Relaxed surfaces of MnTeAg2O6 (Imma)

Miller indices refer to the conventional cell with roughly a = 7.1 Å, b = 7.0 Å, c = 10.0 Å. A slab's termination, or an adsorbate's site, needn't be the most stable one. Unless it was free, the lattice is the bulk crystal's, which may come from another functional.

A (001) slab with CO added as an adsorbate (8 Ag, 1 C, 4 Mn, 25 O and 4 Te atoms, net moment 12 μB), relaxed in r2SCAN with the first 22 atoms held:
42
Lattice="6.9915 0 0 0 7.1949 0 0 0 24.3351" pbc="T T F"
O 5.244 6.587 5.485
Te 5.244 4.813 5.91
Ag 1.748 2.032 6.797
O 3.764 2.281 7.136
O 6.723 2.281 7.136
O 3.87 5.036 7.209
O 6.617 5.036 7.209
Ag 3.815 0.117 7.502
Ag 6.672 0.117 7.502
O 1.748 3.76 7.896
Mn 3.524 3.596 8.466
Mn 6.963 3.596 8.466
O 5.244 3.597 9.097
O 0.35 2.196 9.683
O 3.145 2.196 9.683
O 0.35 4.999 9.683
O 3.145 4.999 9.683
O 1.748 0 10.132
Te 1.748 1.799 10.918
Ag 5.244 1.799 10.918
Te 1.748 5.396 10.918
Ag 5.244 5.396 10.918
O 1.748 3.592 11.725
O 0.305 1.399 12.109
O 3.188 1.399 12.112
O 0.35 5.755 12.202
O 3.143 5.755 12.202
O 5.241 7.099 12.749
Mn 3.54 0.022 13.382
Mn 6.941 0.025 13.38
Ag 3.796 3.746 13.622
Ag 6.681 3.751 13.607
O 1.744 0.15 13.985
O 3.854 1.521 14.534
O 6.624 1.529 14.526
O 3.736 5.946 14.73
O 6.737 5.952 14.73
Ag 1.74 5.707 15.018
Te 5.242 1.573 15.816
O 5.236 3.391 15.897
C 1.741 4.036 16.174
O 1.744 3.126 16.833

A (001) slab (8 Ag, 4 Mn, 24 O and 4 Te atoms, net moment 12.1 μB), relaxed in r2SCAN with the first 22 atoms held:
40
Lattice="6.9915 0 0 0 7.1949 0 0 0 24.3351" pbc="T T F"
O 5.244 6.587 5.485
Te 5.244 4.813 5.91
Ag 1.748 2.032 6.797
O 3.764 2.281 7.136
O 6.723 2.281 7.136
O 3.87 5.036 7.209
O 6.617 5.036 7.209
Ag 3.815 0.117 7.502
Ag 6.672 0.117 7.502
O 1.748 3.76 7.896
Mn 3.524 3.596 8.466
Mn 6.963 3.596 8.466
O 5.244 3.597 9.097
O 0.35 2.196 9.683
O 3.145 2.196 9.683
O 0.35 4.999 9.683
O 3.145 4.999 9.683
O 1.748 0 10.132
Te 1.748 1.799 10.918
Ag 5.244 1.799 10.918
Te 1.748 5.396 10.918
Ag 5.244 5.396 10.918
O 1.75 3.595 11.685
O 0.286 1.397 12.099
O 3.209 1.398 12.101
O 0.323 5.78 12.145
O 3.175 5.78 12.142
O 5.243 7.132 12.707
Mn 6.954 7.193 13.35
Mn 3.533 7.189 13.351
O 1.748 0.182 13.877
Ag 3.804 3.729 14.312
Ag 6.659 3.745 14.344
O 3.877 1.444 14.597
O 6.61 1.45 14.595
O 3.762 5.893 14.696
O 6.722 5.906 14.704
Ag 1.746 5.666 15.041
Te 5.245 1.221 15.9
O 5.245 2.997 16.324

A (001) slab with CO added as an adsorbate (8 Ag, 1 C, 4 Mn, 25 O and 4 Te atoms, net moment 12 μB), relaxed in HSE06+D4 with the first 22 atoms held:
42
Lattice="6.9915 0 0 0 7.1949 0 0 0 24.3351" pbc="T T F"
O 5.244 6.587 5.485
Te 5.244 4.813 5.91
Ag 1.748 2.032 6.797
O 3.764 2.281 7.136
O 6.723 2.281 7.136
O 3.87 5.036 7.209
O 6.617 5.036 7.209
Ag 3.815 0.117 7.502
Ag 6.672 0.117 7.502
O 1.748 3.76 7.896
Mn 3.524 3.596 8.466
Mn 6.963 3.596 8.466
O 5.244 3.597 9.097
O 0.35 2.196 9.683
O 3.145 2.196 9.683
O 0.35 4.999 9.683
O 3.145 4.999 9.683
O 1.748 0 10.132
Te 1.748 1.799 10.918
Ag 5.244 1.799 10.918
Te 1.748 5.396 10.918
Ag 5.244 5.396 10.918
O 1.746 3.591 11.695
O 0.321 1.404 12.109
O 3.175 1.404 12.11
O 0.368 5.761 12.192
O 3.127 5.756 12.195
O 5.244 7.099 12.764
Mn 3.547 0.004 13.387
Mn 6.942 0.009 13.383
Ag 3.736 3.684 13.542
Ag 6.716 3.708 13.587
O 1.749 0.109 14.005
O 3.861 1.494 14.558
O 6.626 1.498 14.554
O 3.714 5.924 14.73
O 6.773 5.929 14.731
Ag 1.749 5.695 15.046
Te 5.246 1.608 15.826
O 5.248 3.413 15.869
C 1.749 4.014 16.199
O 1.746 3.105 16.846
